Relaxed crystal structures

Li2O (P42/mnm), relaxed in r2SCAN:
{"group": "P4_2/mnm", "cell": {"a": 4.278, "c": 3.06}, "sites": [["O", "2a", 0, 0, 0], ["Li", "4f", 0.3122, 0.3122, 0]]}

Cu2O (P42/mnm), relaxed in r2SCAN:
{"group": "P4_2/mnm", "cell": {"a": 4.921, "c": 2.79}, "sites": [["O", "2a", 0, 0, 0], ["Cu", "4f", 0.2758, 0.2758, 0]]}
